Relaxed crystal structures

Sc5Ru3 (P63/mcm), relaxed in r2SCAN+rVV10:
{"group": "P6_3/mcm", "cell": {"a": 7.681, "c": 5.833}, "sites": [["Sc", "4d", "1/3", "2/3", 0], ["Sc", "6g", 0.2578, 0, 0.25], ["Ru", "6g", 0.6026, 0, 0.25]]}

ScRu (Pm-3m), relaxed in r2SCAN+rVV10:
{"group": "Pm-3m", "cell": {"a": 3.183}, "sites": [["Sc", "1a", 0, 0, 0], ["Ru", "1b", 0.5, 0.5, 0.5]]}

ScRu2 (P63/mmc), relaxed in r2SCAN+rVV10:
{"group": "P6_3/mmc", "cell": {"a": 5.08, "c": 8.587}, "sites": [["Sc", "4f", "1/3", "2/3", 0.0681], ["Ru", "2a", 0, 0, 0], ["Ru", "6h", 0.8279, 0.6558, 0.25]]}

Sc2RuSi2 (C2/m), relaxed in r2SCAN+rVV10:
{"group": "C2/m", "cell": {"a": 10.037, "b": 4.063, "c": 9.472, "beta": 118.11}, "sites": [["Sc", "4i", -0.0038, 0, 0.324], ["Sc", "4i", 0.1827, 0, 0.1079], ["Ru", "4i", 0.2701, 0, 0.6291], ["Si", "4i", 0.3602, 0, 0.4356], ["Si", "4i", 0.4883, 0, 0.1218]]}

Sc4Ru3Cl2 (I4/mmm), relaxed in r2SCAN+rVV10:
{"group": "I4/mmm", "cell": {"a": 3.258, "c": 29.972}, "sites": [["Ru", "2a", 0, 0, 0], ["Sc", "4e", 0, 0, 0.4491], ["Ru", "4e", 0, 0, 0.1049], ["Sc", "4e", 0, 0, 0.3468], ["Cl", "4e", 0, 0, 0.2028]]}

Sc7Ru6Cl2 (I4/mmm), relaxed in r2SCAN+rVV10:
{"group": "I4/mmm", "cell": {"a": 3.219, "c": 49.229}, "sites": [["Sc", "2a", 0, 0, 0], ["Ru", "4e", 0, 0, 0.4677], ["Sc", "4e", 0, 0, 0.0641], ["Ru", "4e", 0, 0, 0.4032], ["Sc", "4e", 0, 0, 0.1276], ["Ru", "4e", 0, 0, 0.3388], ["Sc", "4e", 0, 0, 0.1908], ["Cl", "4e", 0, 0, 0.2789]]}

Sc7Ru6N2 (I4/mmm), relaxed in r2SCAN+rVV10:
{"group": "I4/mmm", "cell": {"a": 3.18, "c": 43.921}, "sites": [["Sc", "2a", 0, 0, 0], ["Ru", "4e", 0, 0, 0.4636], ["Sc", "4e", 0, 0, 0.0726], ["Ru", "4e", 0, 0, 0.3906], ["Sc", "4e", 0, 0, 0.1452], ["Ru", "4e", 0, 0, 0.3201], ["Sc", "4e", 0, 0, 0.2246], ["N", "4e", 0, 0, 0.2737]]}

ScRuSi (P-62m), relaxed in r2SCAN+rVV10:
{"group": "P-62m", "cell": {"a": 6.881, "c": 3.345}, "sites": [["Sc", "3g", 0.5991, 0, 0.5], ["Ru", "3f", 0.2518, 0, 0], ["Si", "2c", "1/3", "2/3", 0], ["Si", "1b", 0, 0, 0.5]]}

ScRuP (P-62m), relaxed in r2SCAN+rVV10:
{"group": "P-62m", "cell": {"a": 6.525, "c": 3.608}, "sites": [["Sc", "3g", 0.5899, 0, 0.5], ["Ru", "3f", 0.2433, 0, 0], ["P", "2c", "1/3", "2/3", 0], ["P", "1b", 0, 0, 0.5]]}

ScRuP (Pnma), relaxed in r2SCAN+rVV10:
{"group": "Pnma", "cell": {"a": 6.339, "b": 3.904, "c": 7.242}, "sites": [["Sc", "4c", 0.0194, 0.25, 0.6825], ["Ru", "4c", 0.1533, 0.25, 0.0617], ["P", "4c", 0.2826, 0.25, 0.3777]]}
